Relaxed structures: Fm-3m LaH2(111) on Pmn21 WTe2(001)

3 cells of LaH2(111) on 2 of WTe2(001), with [11-2] along [100]; the film is strained by +4.8% and +1.1% in the plane and −0.7% along its normal. The learned potential PET-MAD placed the film on the substrate, for up to three pairs of terminations. DFT then relaxed up to 6 Å on each side of the interface, with the rest of the substrate held and the rest of the film rigid, and the same atoms of each slab alone.

The interface (24 H, 12 La, 16 Te and 8 W atoms), relaxed in r2SCAN+rVV10:
60
Lattice="-6.9933 0 0 -3.4966 -6.2794 0 0 0 38.4" pbc="T T F"
Te -8.733 -4.402 7.04
Te -5.237 -4.402 7.04
Te -6.99 -1.291 7.647
Te -3.493 -1.291 7.647
W -6.987 -3.774 9.015
W -3.49 -3.774 9.015
W -8.743 -6.007 9.227
W -5.247 -6.007 9.227
Te -5.249 -2.216 10.582
Te -1.752 -2.216 10.582
Te -6.993 -5.384 11.204
Te -3.497 -5.384 11.204
Te -6.889 -1.727 14.318
Te -3.479 -1.689 14.275
Te -8.695 -4.785 14.783
Te -5.167 -4.918 14.973
W -1.73 -2.282 16.211
W -5.148 -2.373 16.31
W -3.646 -0.053 16.434
W -6.705 -0.073 16.453
Te -6.984 -3.863 17.765
Te -3.333 -3.894 17.805
Te -1.707 -0.613 18.256
Te -5.146 -0.816 18.601
H -4.837 -4.881 20.669
H -8.333 -2.817 20.709
La -7.176 -4.882 20.941
La -3.688 -2.841 20.974
La -7.237 -0.701 21.122
H -9.558 -4.841 21.698
H -6.076 -2.873 21.705
H -2.514 -0.706 21.721
H -4.845 -0.706 21.965
H -7.204 -4.852 23.378
H -3.688 -2.804 23.409
H -7.212 -0.703 23.498
La -9.559 -4.85 24.21
La -6.064 -2.82 24.205
La -2.555 -0.687 24.194
H -4.922 -4.877 24.953
H -8.419 -2.784 24.953
H -4.922 -0.691 24.953
H -9.555 -4.877 26.614
H -6.058 -2.784 26.614
H -2.561 -0.691 26.614
La -4.917 -4.878 27.402
La -8.414 -2.785 27.402
La -4.917 -0.692 27.402
H -7.267 -4.874 28.211
H -3.77 -2.781 28.211
H -7.267 -0.688 28.211
H -4.915 -4.88 29.895
H -8.411 -2.787 29.895
H -4.915 -0.694 29.895
La -7.26 -4.879 30.549
La -3.763 -2.786 30.549
La -7.26 -0.693 30.549
H -9.601 -4.874 31.397
H -6.105 -2.781 31.397
H -2.608 -0.688 31.397

The strained slab of Fm-3m LaH2(111) alone (24 H and 12 La atoms), relaxed in r2SCAN+rVV10:
36
Lattice="-6.9933 0 0 -3.4966 -6.2794 0 0 0 25.6" pbc="T T F"
H -4.688 -4.785 7.201
H -8.185 -2.691 7.201
H -4.689 -0.598 7.202
La -7.036 -4.783 8.076
La -3.539 -2.69 8.075
La -7.036 -0.597 8.075
H -9.394 -4.783 8.704
H -5.897 -2.689 8.705
H -2.4 -0.597 8.705
H -7.047 -4.781 10.406
H -3.55 -2.687 10.406
H -7.047 -0.594 10.406
La -9.403 -4.783 11.176
La -5.906 -2.69 11.176
La -2.41 -0.597 11.177
H -4.764 -4.78 11.971
H -8.261 -2.687 11.971
H -4.764 -0.594 11.971
H -9.397 -4.781 13.632
H -5.9 -2.688 13.632
H -2.404 -0.594 13.632
La -4.759 -4.781 14.421
La -8.256 -2.688 14.421
La -4.759 -0.595 14.421
H -7.109 -4.777 15.23
H -3.612 -2.684 15.23
H -7.109 -0.591 15.23
H -4.757 -4.783 16.914
H -8.254 -2.69 16.914
H -4.757 -0.597 16.914
La -7.102 -4.782 17.567
La -3.606 -2.689 17.567
La -7.102 -0.596 17.567
H -9.444 -4.777 18.416
H -5.947 -2.684 18.416
H -2.45 -0.591 18.416
